Relaxed structures from a DFT study of an N dangling bond (backed by two Si and one Ga) near the interface of Si3N4 on the polar faces of GaN

They can include metastable forms and reference structures, such as a clean host or a free molecule. Learned potentials proposed many of the starting structures, and made any amorphous part.

A reaction's end (Ga75H22N146Si50, charge +1), relaxed in r2SCAN:
293
Lattice="11.4786 0 0 -0.4415 11.4701 0 -0.2932 -0.2245 23.9293" pbc="T T T"
H 7.249 10.303 0.025
N 10.161 1.232 0.447
N 0.033 6.63 0.546
N 9.184 4.404 0.689
N 1.687 0.434 0.843
N 6.994 1.967 0.8
N 3.84 2.715 0.842
N 0.762 3.566 0.84
N 6.131 4.981 0.766
N 2.168 8.858 0.83
N 10.54 9.637 0.783
N 4.303 11.093 0.784
N 3.058 5.777 0.866
N 8.305 7.356 0.929
N 5.266 8.08 0.894
N 7.419 10.405 1.014
Ga 8.739 2.5 1.252
Ga 10.135 7.841 1.346
Ga 9.234 10.973 1.317
Ga 6.53 0.275 1.447
Ga 0.404 1.68 1.36
Ga 5.693 3.172 1.409
Ga 10.951 4.876 1.42
Ga 4.753 6.264 1.412
Ga 1.785 7.031 1.363
Ga 0.843 10.184 1.383
Ga 3.373 0.902 1.455
Ga 2.584 4.087 1.464
Ga 7.846 5.561 1.46
Ga 3.918 9.339 1.491
Ga 7 8.615 1.558
N 0.357 1.743 3.34
N 8.798 2.506 3.273
N 10.969 4.834 3.342
N 10.108 7.849 3.311
N 9.223 10.94 3.3
N 6.535 0.199 3.403
N 3.476 0.95 3.407
N 5.656 3.262 3.371
N 2.572 4.004 3.409
N 7.877 5.551 3.382
N 4.817 6.319 3.384
N 1.694 7.092 3.351
N 3.912 9.366 3.412
N 0.817 10.125 3.36
N 7.004 8.614 3.463
Ga 1.683 0.452 3.983
Ga 10.093 1.239 3.989
Ga 7.014 1.998 3.956
Ga 3.902 2.736 4.024
Ga 0.805 3.511 3.994
Ga 9.212 4.269 3.979
Ga 6.103 5.032 4.017
Ga 3.026 5.809 3.977
Ga -0.049 6.605 4.011
Ga 8.354 7.337 4.012
Ga 2.124 8.864 4.016
Ga 10.534 9.648 3.97
Ga 7.458 10.429 4.001
Ga 5.231 8.085 4.053
Ga 4.346 11.159 4.052
N 7.01 1.99 5.935
N 9.217 4.277 5.937
N 3.025 5.809 5.946
N 10.533 9.649 5.935
N 1.691 0.459 5.961
N 10.096 1.226 5.961
N 3.904 2.745 5.979
N 0.812 3.513 5.956
N 6.118 5.036 5.963
N -0.063 6.585 5.962
N 8.347 7.347 5.957
N 5.229 8.098 5.991
N 2.133 8.879 5.969
N 7.457 10.416 5.958
N 4.345 11.162 6
Ga 6.562 0.209 6.59
Ga 3.449 0.969 6.614
Ga 0.385 1.733 6.615
Ga 8.765 2.495 6.58
Ga 5.674 3.248 6.584
Ga 2.581 4.028 6.59
Ga 10.983 4.793 6.582
Ga 7.886 5.557 6.556
Ga 4.786 6.303 6.592
Ga 1.716 7.089 6.586
Ga 10.106 7.88 6.593
Ga 7.006 8.626 6.569
Ga 3.897 9.373 6.605
Ga 0.813 10.153 6.613
Ga 9.219 10.911 6.599
N 8.76 2.499 8.548
N 5.667 3.242 8.543
N 10.995 4.796 8.543
N 7.884 5.569 8.501
N 4.792 6.293 8.544
N 1.723 7.093 8.533
N 10.114 7.908 8.549
N 7.001 8.629 8.518
N 3.896 9.36 8.549
N 6.551 0.195 8.561
N 3.451 0.972 8.579
N 0.397 1.73 8.6
N 2.583 4.025 8.555
N 0.824 10.153 8.594
N 9.22 10.907 8.567
Ga 9.21 4.31 9.113
Ga 6.13 5.024 9.146
Ga -0.047 6.609 9.127
Ga 8.339 7.359 9.112
Ga 5.238 8.086 9.132
Ga 10.094 1.222 9.17
Ga 6.984 1.98 9.168
Ga 3.898 2.757 9.208
Ga 0.84 3.522 9.222
Ga 3.018 5.806 9.191
Ga 2.14 8.862 9.217
Ga 7.449 10.396 9.176
Ga 4.321 11.142 9.165
Ga 1.717 0.443 9.275
Ga 10.554 9.679 9.273
N 8.353 7.376 11.033
N 10.069 1.24 11.126
N 9.204 4.336 11.059
N 6.148 4.992 11.102
N 3.01 5.807 11.141
N -0.052 6.644 11.053
N 5.252 8.053 11.072
N 4.281 11.096 11.108
N 6.979 1.963 11.162
N 3.897 2.765 11.175
N 0.834 3.535 11.227
N 2.152 8.838 11.178
N 7.44 10.393 11.153
N 1.735 0.431 11.289
N 10.567 9.744 11.319
Ga 8.748 2.55 11.587
Ga 10.978 4.883 11.627
Ga 6.482 0.141 11.706
Ga 7.873 5.628 11.701
Ga 4.801 6.26 11.699
Ga 10.097 7.9 11.728
Ga 7.003 8.583 11.698
Ga 3.516 0.973 11.844
Ga 0.376 1.716 11.803
Ga 5.663 3.24 11.777
Ga 1.685 7.058 11.814
Ga 3.938 9.282 11.75
Ga 9.139 10.987 11.846
Ga 2.605 4.065 11.922
Ga 0.94 10.097 12.021
H 0.143 1.606 13.354
H 10.175 2.665 13.375
N 6.091 -0.044 13.531
H 3.902 1.168 13.463
N 9.177 2.887 13.54
N 10.829 5.197 13.585
N 8.09 5.747 13.627
N 5.013 6.102 13.595
N 9.997 7.803 13.626
N 6.989 8.265 13.586
N 1.411 7.132 13.738
N 4.065 8.681 13.742
N 5.567 3.147 13.85
N 2.936 4.277 13.799
N 9.03 -0.027 13.964
H 0.029 4.54 14.01
N 1.576 9.815 13.96
H 6.515 3.398 14.141
Si 9.213 4.626 14.101
H 4.273 9.618 14.122
Si 8.401 7.416 14.154
Si 5.495 7.608 14.195
Si -0.201 6.852 14.273
Si 4.543 4.656 14.351
Si 5.51 1.298 14.515
H 0.498 2.603 14.516
Si 2.397 8.336 14.486
H 9.319 10.915 14.499
Si 6.938 11.16 14.604
Si 8.839 1.635 14.783
N 7.231 1.397 15.209
N 0.55 3.388 15.167
Si 2.177 3.905 15.277
Si 0.897 10.584 15.258
N 1.514 0.797 15.496
N 9.19 4.28 15.739
N 10.674 10.624 15.69
N 3.363 2.724 15.839
N 4.642 0.435 15.893
N 10.109 1.813 15.933
N 5.697 7.646 15.904
N 8.468 7.852 15.855
N 6.585 10.176 15.925
N -0.393 6.778 16.015
N 4.701 4.824 16.08
Si 10.621 3.439 16.202
N 2.809 8.033 16.17
Si -0.09 0.776 16.308
Si 3.014 1.164 16.282
H 8.983 5.042 16.377
N 1.95 5.252 16.399
Si 7.038 8.587 16.445
Si 9.8 7.574 16.906
Si 4.379 7.917 16.905
N 1.298 10.02 16.898
Si 5.265 10.856 16.923
Si 4.533 3.33 16.976
H 6.412 2.045 17.056
Si 3.447 5.387 17.207
Si 0.501 5.75 17.162
Si -0.354 10.175 17.313
N 4.251 9.566 17.534
N 11.067 4.208 17.622
Si 2.516 9.156 17.612
N 5.687 2.345 17.71
H 6.814 6.03 17.839
N 2.585 1.345 17.924
N 10.302 8.9 17.948
N -0.134 0.296 18.018
N 9.396 6.419 18.09
N 4.069 6.689 18.103
N 6.852 0.115 18.168
N 3.492 3.99 18.191
N 7.087 8.763 18.154
H 2.065 0.596 18.356
N 0.605 6.742 18.591
H 8.706 2.134 18.755
Si 7.925 5.979 18.803
Si 2.671 2.722 18.939
Si 7.37 10.356 18.884
N 9.653 2.195 19.117
Si 10.06 3.877 19.07
Si 5.905 1.267 19.153
N 8.356 4.414 19.343
N 2.107 8.841 19.34
Si 10.366 0.672 19.432
Si 10.566 6.503 19.379
N 8.978 10.664 19.504
Si 6.503 8.118 19.724
Si 10.107 9.286 19.654
Si 4.28 6.268 19.832
N 4.975 -0.077 19.95
Si 1.606 7.26 19.95
N 1.299 3.019 19.967
N 3.822 2.286 20.111
N 10.932 4.97 20.082
N 5.428 4.891 20.166
N 2.567 5.851 20.272
N 7.498 6.852 20.25
N 9.896 7.76 20.322
N 4.895 7.916 20.274
N 6.64 9.748 20.32
N 6.403 2.465 20.366
Si 7.114 4.029 20.445
N 2.142 0.312 20.507
Si 1.129 4.645 20.62
N -0.029 9.88 20.601
Si 1.718 10.056 20.589
Si 3.776 0.729 20.799
Si 4.896 3.358 20.757
Si 4.78 9.728 20.809
N 10.991 0.925 21.143
Si 1.131 1.589 21.061
H -0.388 10.692 21.121
Si 8.693 7.363 21.478
H 0.166 8.226 21.525
N 0.705 7.36 21.564
N 3.137 9.871 21.68
Si 7.26 10.089 21.922
N 8.364 0.28 22.149
N 7.363 4.295 22.179
N 0.776 4.824 22.327
N 8.205 8.74 22.323
N 4.516 3.631 22.413
N 9.547 6.019 22.367
N 5.529 10.141 22.407
H 7.563 0.82 22.5
N 4.079 0.934 22.474
Si 9.803 1.253 22.508
N 1.676 2.295 22.541
N 10.121 3.029 22.522
H 5.493 6.115 22.563
Si -0.162 6.232 22.654
Si 8.969 4.39 22.842
Si 5.785 4.719 22.947
Si 0.381 3.347 23.048
Si 4.052 10.823 22.964
Si 3.429 2.401 23.05
H 1.934 8.632 23.738
H 10.175 9.397 23.691
H 7.956 7.284 23.847
H 5.011 7.911 23.803

A reaction's end (Ga75H22N146Si50, charge +1), relaxed in r2SCAN:
293
Lattice="11.4786 0 0 -0.4415 11.4701 0 -0.2932 -0.2245 23.9293" pbc="T T T"
H 7.258 10.285 0.023
N 10.163 1.232 0.442
N 0.034 6.631 0.547
N 9.185 4.405 0.688
N 6.996 1.964 0.79
N 3.841 2.715 0.841
N 0.763 3.569 0.839
N 6.135 4.98 0.768
N 2.173 8.856 0.826
N 10.543 9.634 0.78
N 4.303 11.093 0.782
N 1.689 0.437 0.863
N 3.059 5.776 0.886
N 8.307 7.353 0.93
N 5.27 8.078 0.891
N 7.423 10.401 1.011
Ga 8.739 2.499 1.254
Ga 9.236 10.97 1.318
Ga 6.537 0.272 1.446
Ga 0.396 1.686 1.364
Ga 5.699 3.17 1.411
Ga 10.949 4.876 1.425
Ga 4.766 6.264 1.418
Ga 1.779 7.035 1.37
Ga 10.135 7.84 1.353
Ga 0.843 10.174 1.384
Ga 3.386 0.904 1.461
Ga 2.582 4.076 1.471
Ga 7.85 5.56 1.467
Ga 3.923 9.337 1.49
Ga 7.004 8.613 1.564
N 0.362 1.737 3.336
N 8.803 2.5 3.268
N 10.972 4.828 3.342
N 1.699 7.083 3.349
N 10.112 7.841 3.312
N 9.228 10.933 3.296
N 6.542 0.192 3.398
N 3.48 0.943 3.405
N 5.662 3.255 3.368
N 2.576 3.999 3.408
N 7.882 5.545 3.384
N 4.82 6.311 3.383
N 3.917 9.357 3.407
N 0.822 10.119 3.355
N 7.01 8.606 3.466
Ga 1.687 0.445 3.988
Ga 10.096 1.231 3.992
Ga 7.021 1.99 3.961
Ga 3.91 2.73 4.026
Ga 0.807 3.505 4
Ga 9.216 4.261 3.987
Ga 6.11 5.024 4.023
Ga 3.031 5.803 3.987
Ga -0.047 6.596 4.02
Ga 8.359 7.329 4.022
Ga 2.131 8.856 4.018
Ga 10.536 9.641 3.975
Ga 7.464 10.422 4.007
Ga 5.237 8.078 4.059
Ga 4.354 11.149 4.051
N 7.019 1.978 5.931
N 9.225 4.264 5.937
N 3.032 5.796 5.948
N 10.536 9.636 5.934
N 1.697 0.446 5.958
N 10.102 1.214 5.955
N 3.913 2.735 5.971
N 0.819 3.501 5.954
N 6.126 5.024 5.963
N -0.056 6.572 5.965
N 8.354 7.333 5.963
N 5.238 8.085 5.992
N 2.14 8.861 5.964
N 7.467 10.404 5.959
N 4.355 11.146 5.992
Ga 6.571 0.197 6.594
Ga 3.461 0.955 6.606
Ga 0.388 1.721 6.621
Ga 8.774 2.482 6.59
Ga 5.684 3.234 6.588
Ga 2.588 4.014 6.596
Ga 10.989 4.777 6.595
Ga 7.896 5.542 6.57
Ga 4.795 6.29 6.601
Ga 1.721 7.073 6.596
Ga 10.114 7.866 6.606
Ga 7.016 8.614 6.578
Ga 3.904 9.359 6.608
Ga 0.818 10.135 6.61
Ga 9.227 10.903 6.612
N 8.772 2.483 8.546
N 5.68 3.224 8.539
N 11.006 4.772 8.547
N 7.897 5.55 8.511
N 4.803 6.275 8.549
N 1.728 7.068 8.539
N 7.011 8.614 8.524
N 3.902 9.339 8.548
N 6.562 0.177 8.554
N 3.47 0.954 8.557
N 0.402 1.711 8.594
N 2.595 4.006 8.552
N 10.124 7.886 8.56
N 0.828 10.122 8.577
N 9.23 10.9 8.576
Ga 9.223 4.284 9.142
Ga -0.041 6.577 9.149
Ga 8.348 7.34 9.124
Ga 5.247 8.069 9.137
Ga 1.732 0.418 9.238
Ga 10.1 1.219 9.206
Ga 7.002 1.962 9.177
Ga 3.911 2.735 9.204
Ga 0.854 3.498 9.236
Ga 6.142 5.002 9.153
Ga 3.028 5.785 9.197
Ga 2.144 8.839 9.218
Ga 7.458 10.385 9.185
Ga 4.333 11.124 9.164
Ga 10.559 9.665 9.279
N 8.359 7.363 11.046
N 6.988 1.937 11.144
N 9.214 4.319 11.073
N 6.156 4.965 11.11
N -0.044 6.604 11.074
N 5.261 8.03 11.078
N 4.297 11.067 11.102
N 1.772 0.372 11.194
N 10.073 1.243 11.162
N 3.911 2.735 11.165
N 0.869 3.495 11.223
N 3.026 5.785 11.15
N 2.155 8.803 11.18
N 7.445 10.382 11.157
N 10.565 9.727 11.321
Ga 6.486 0.134 11.71
Ga 8.743 2.552 11.7
Ga 10.982 4.837 11.707
Ga 7.885 5.608 11.708
Ga 4.818 6.236 11.699
Ga 10.111 7.878 11.727
Ga 7.01 8.579 11.7
Ga 3.939 9.262 11.739
Ga 3.51 0.935 11.838
Ga 0.41 1.626 11.821
Ga 5.675 3.198 11.765
Ga 1.688 7.026 11.822
Ga 2.627 4.03 11.904
Ga 9.139 10.991 11.867
Ga 0.942 10.085 11.992
H -0.272 3.175 13.031
H 10.555 2.846 13.154
H 0.432 1.153 13.332
H 3.743 1.096 13.427
N 6.098 -0.013 13.544
N 8.736 2.971 13.584
N 10.664 5.239 13.612
N 8.025 5.793 13.642
N 5.042 6.089 13.605
N 10.005 7.786 13.632
N 6.979 8.304 13.601
N 4.048 8.661 13.745
N 2.979 4.282 13.803
N 1.4 7.094 13.755
N 9.001 0.004 13.943
N 5.576 3.109 13.875
N 1.551 9.797 13.959
H 6.564 3.33 14.064
Si 9.08 4.581 14.123
H 4.25 9.602 14.121
Si 8.389 7.435 14.159
Si 5.495 7.614 14.201
Si -0.221 6.774 14.291
Si 4.594 4.632 14.367
H 0.452 2.733 14.46
Si 2.372 8.324 14.491
H 9.309 10.991 14.489
Si 5.583 1.307 14.574
Si 6.943 11.147 14.622
Si 8.769 1.714 14.733
N 0.534 3.48 15.142
Si 0.877 10.608 15.237
N 7.215 1.334 15.321
Si 2.16 3.964 15.269
N 1.499 0.823 15.508
N 10.654 10.655 15.672
N 9.133 4.334 15.791
N 4.627 0.465 15.899
N 10.096 1.874 15.858
N 3.327 2.768 15.858
N 5.685 7.641 15.913
N 8.469 7.87 15.862
N 6.569 10.159 15.936
N -0.387 6.793 16.035
N 4.725 4.827 16.097
Si 10.585 3.507 16.157
N 2.793 8.05 16.181
Si -0.133 0.82 16.272
Si 3.003 1.188 16.276
H 8.988 5.131 16.399
N 1.964 5.287 16.411
Si 7.029 8.581 16.454
Si 9.805 7.591 16.908
Si 4.368 7.937 16.91
N 1.284 10.056 16.888
Si 5.261 10.87 16.922
Si 4.537 3.34 16.986
H 6.411 2.05 17.065
Si 3.463 5.404 17.211
Si 0.502 5.765 17.168
Si -0.373 10.214 17.295
N 4.237 9.586 17.533
N 11.069 4.22 17.609
Si 2.5 9.183 17.602
N 5.681 2.348 17.72
H 6.807 6.05 17.846
N 2.581 1.361 17.926
N 10.307 8.925 17.944
N -0.167 0.334 17.992
N 9.393 6.444 18.1
N 4.074 6.704 18.11
N 6.848 0.119 18.175
N 3.491 4.001 18.197
N 7.082 8.763 18.163
H 2.03 0.619 18.331
N 0.601 6.753 18.602
H 8.72 2.15 18.678
Si 7.922 5.996 18.805
Si 2.663 2.732 18.944
Si 7.367 10.36 18.884
N 9.635 2.212 19.118
Si 10.056 3.891 19.053
Si 5.909 1.27 19.157
N 8.352 4.43 19.34
N 2.101 8.857 19.334
Si 10.351 0.692 19.421
Si 10.563 6.516 19.385
N 8.975 10.676 19.503
Si 10.108 9.303 19.648
Si 6.5 8.128 19.732
Si 4.277 6.284 19.836
Si 1.604 7.274 19.949
N 4.972 -0.064 19.954
N 1.29 3.031 19.968
N 3.807 2.304 20.123
N 10.927 4.978 20.08
N 5.424 4.903 20.166
N 2.565 5.864 20.275
N 7.497 6.864 20.26
N 9.894 7.778 20.326
N 4.891 7.927 20.283
N 6.637 9.758 20.323
N 6.396 2.476 20.366
Si 7.116 4.037 20.441
N 2.137 0.324 20.504
Si 1.122 4.657 20.619
N -0.031 9.894 20.601
Si 1.714 10.069 20.585
Si 3.77 0.742 20.799
Si 4.892 3.37 20.759
Si 4.777 9.739 20.81
N 10.982 0.939 21.134
Si 1.123 1.599 21.057
H -0.393 10.706 21.12
Si 8.691 7.377 21.484
H 0.162 8.237 21.529
N 0.699 7.37 21.565
N 3.131 9.88 21.679
Si 7.256 10.103 21.923
N 8.357 0.293 22.148
N 7.363 4.301 22.177
N 0.776 4.832 22.328
N 8.203 8.755 22.327
N 4.514 3.639 22.417
N 9.546 6.029 22.368
N 5.525 10.15 22.408
H 7.56 0.83 22.514
N 4.073 0.94 22.475
Si 9.799 1.261 22.504
N 1.67 2.297 22.542
N 10.121 3.037 22.521
H 5.495 6.119 22.567
Si -0.165 6.24 22.658
Si 8.968 4.397 22.843
Si 5.789 4.722 22.95
Si 0.377 3.353 23.047
Si 4.049 10.829 22.964
Si 3.428 2.406 23.05
H 1.937 8.627 23.733
H 10.173 9.392 23.688
H 7.957 7.279 23.849
H 5.02 7.908 23.801
